Relaxed structures: P-1 Ca2V2O7(100) on P-421m BaS3(001)

1 cell of Ca2V2O7(100) on 1 of BaS3(001), with [001] along [100]; the film is strained by +2.4% and −4.5% in the plane and +1.0% along its normal. The learned potential PET-MAD placed the film on the substrate, for up to three pairs of terminations. DFT then relaxed up to 6 Å on each side of the interface, with the rest of the substrate held and the rest of the film rigid, and the same atoms of each slab alone.

The interface (10 Ba, 16 Ca, 56 O, 30 S and 16 V atoms), relaxed in r2SCAN+rVV10:
128
Lattice="6.8689 0 0 0 6.8689 0 0 0 60.48" pbc="T T F"
S 5.651 2.229 7.689
S 1.2 4.654 7.702
S 6.857 3.437 8.866
Ba 6.864 0.014 9.556
Ba 3.431 3.442 9.554
S 3.437 0.001 10.426
S 2.197 1.24 11.528
S 4.675 5.627 11.524
S 5.623 2.189 11.79
S 1.236 4.675 11.787
S 6.867 3.432 12.905
Ba 0 0 13.765
Ba 3.434 3.434 13.765
S 3.434 0 14.629
S 2.204 1.231 15.752
S 4.665 5.638 15.752
S 5.638 2.204 15.943
S 1.231 4.665 15.943
S 0 3.434 17.066
Ba 0 0 17.929
Ba 3.434 3.434 17.929
S 3.434 0 18.793
S 2.204 1.231 19.916
S 4.665 5.638 19.916
S 5.638 2.204 20.107
S 1.231 4.665 20.107
S 0 3.434 21.229
Ba 0 0 22.093
Ba 3.434 3.434 22.093
S 3.456 6.843 22.877
S 2.191 1.201 23.976
S 4.638 5.62 24.064
S 5.67 2.122 24.152
S 1.157 4.712 24.599
S 0.038 3.158 25.42
Ba 3.589 3.232 26.001
S 3.132 0.135 26.835
Ba 0.446 5.449 27.764
S 1.833 1.325 27.963
S 4.189 5.628 28.026
O 6.5 3.404 29.437
O 1.952 4.968 30.162
O 4.171 2.058 30.283
O 6.612 6.562 30.301
Ca 1.85 2.596 30.565
Ca 4.237 6.588 30.64
V 5.435 3.103 30.689
V 1.066 6 31.158
O 4.815 4.485 31.422
O 2.139 0.431 31.572
O 6.527 2.313 31.927
O 0.596 5.1 32.597
O 2.275 3.015 32.775
O 4.898 0.269 32.949
V 5.951 1.515 33.401
Ca 5.379 4.94 33.737
O 3.054 5.451 33.731
Ca 2.697 1.004 33.838
V 1.9 4.284 33.825
O 0.342 0.889 34.323
O 5 2.593 34.291
O 0.517 4.698 35.021
O 2.403 3.261 35.341
O 4.678 5.259 36.048
O 2.695 0.348 36.099
V 1.062 3.769 36.536
Ca 0.365 0.31 36.61
Ca 4.365 2.928 36.59
O 6.699 2.697 36.726
V 3.907 6.418 37.007
O 5.055 0.751 37.401
O 0.94 5.105 37.548
O 2.312 2.835 37.824
O 3.439 5.734 38.539
O 4.827 3.467 38.807
O 0.705 0.945 38.963
V 1.852 2.15 39.356
O 5.919 5.877 39.64
Ca 5.398 1.398 39.753
V 4.692 4.799 39.824
Ca 1.388 5.638 39.77
O 3.067 1.357 40.265
O 1.079 3.308 40.314
O 3.349 5.301 41.018
O 5.235 3.864 41.338
O 0.641 5.862 42.045
O 5.527 0.952 42.095
V 3.894 4.372 42.533
Ca 3.197 0.913 42.607
Ca 0.328 3.531 42.587
O 2.662 3.301 42.722
V 6.739 0.152 43.004
O 1.018 1.355 43.398
O 3.772 5.708 43.544
O 5.144 3.438 43.821
O 6.271 6.337 44.536
O 0.791 4.07 44.804
O 3.537 1.548 44.959
V 4.684 2.753 45.353
O 1.883 6.48 45.637
Ca 1.361 2.001 45.75
V 0.655 5.402 45.82
Ca 4.22 6.241 45.767
O 5.899 1.96 46.262
O 3.911 3.911 46.311
O 6.181 5.904 47.015
O 1.198 4.468 47.335
O 1.381 1.459 48.008
O 3.614 6.625 48.028
Ca 5.899 1.274 48.509
V 6.663 4.843 48.539
O 5.5 3.686 48.6
Ca 3.165 4.272 48.672
V 2.646 0.825 48.916
O 3.687 2.061 49.426
O 6.215 6.105 49.563
O 1.034 4.064 49.798
O 2.049 6.851 50.324
O 6.465 1.755 50.813
O 3.71 4.726 50.998
V 0.585 3.111 51.248
Ca 4.326 2.625 51.679
V 3.091 6.154 51.661
Ca 6.662 6.382 51.749
O 1.956 2.607 52.03
O 4.388 0.289 52.162
O 6.367 4.048 52.158
O 1.906 5.917 52.778

The strained slab of P-1 Ca2V2O7(100) alone (16 Ca, 56 O and 16 V atoms), relaxed in r2SCAN+rVV10:
88
Lattice="6.8689 0 0 0 6.8689 0 0 0 38.4" pbc="T T F"
O 6.68 3.247 7.594
O 4.214 1.992 8.228
O 2.221 5.09 8.229
O 6.644 6.559 8.355
Ca 1.937 2.753 8.631
V 5.507 3.003 8.72
Ca 4.274 6.522 8.71
V 1.144 6.04 9.138
O 4.887 4.422 9.403
O 2.148 0.519 9.575
O 6.553 2.298 10.051
O 0.683 5.1 10.588
O 2.365 3.032 10.815
O 4.92 0.213 10.959
V 5.959 1.455 11.464
Ca 5.426 4.878 11.726
V 1.932 4.298 11.843
O 3.095 5.453 11.777
Ca 2.717 1.008 11.869
O 4.987 2.524 12.348
O 0.365 0.842 12.372
O 0.533 4.683 13.042
O 2.419 3.246 13.362
O 2.711 0.333 14.12
O 4.694 5.244 14.069
Ca 0.381 0.295 14.631
Ca 4.381 2.913 14.611
V 1.078 3.754 14.557
O 6.714 2.682 14.746
V 3.923 6.402 15.028
O 5.071 0.736 15.422
O 0.956 5.09 15.569
O 2.328 2.82 15.845
O 3.455 5.718 16.56
O 4.843 3.452 16.828
O 0.721 0.93 16.984
V 1.868 2.135 17.377
O 5.935 5.862 17.661
Ca 5.414 1.383 17.774
V 4.708 4.784 17.845
Ca 1.404 5.623 17.791
O 3.083 1.342 18.286
O 1.094 3.293 18.335
O 3.365 5.286 19.039
O 5.251 3.849 19.359
O 5.543 0.936 20.116
O 0.657 5.847 20.066
Ca 3.212 0.898 20.628
Ca 0.344 3.516 20.608
V 3.91 4.357 20.554
O 2.678 3.285 20.743
V 6.755 0.137 21.025
O 1.034 1.339 21.419
O 3.788 5.693 21.565
O 5.16 3.423 21.841
O 6.287 6.322 22.556
O 0.806 4.055 22.825
O 3.553 1.533 22.98
V 4.7 2.738 23.374
O 1.898 6.465 23.658
Ca 1.377 1.986 23.771
V 0.671 5.387 23.841
Ca 4.236 6.226 23.788
O 5.915 1.945 24.283
O 3.926 3.896 24.332
O 6.197 5.889 25.036
O 1.214 4.452 25.356
O 1.397 1.444 26.029
O 3.629 6.61 26.049
Ca 5.915 1.259 26.53
O 5.516 3.671 26.621
V 6.678 4.828 26.56
Ca 3.18 4.257 26.693
V 2.662 0.81 26.936
O 3.703 2.046 27.447
O 6.23 6.09 27.584
O 1.05 4.049 27.819
O 2.064 6.835 28.345
O 6.481 1.74 28.834
O 3.725 4.711 29.019
V 0.6 3.096 29.269
Ca 4.342 2.61 29.7
V 3.106 6.139 29.682
Ca 6.678 6.367 29.77
O 1.972 2.592 30.051
O 4.403 0.274 30.183
O 6.383 4.032 30.179
O 1.922 5.902 30.799
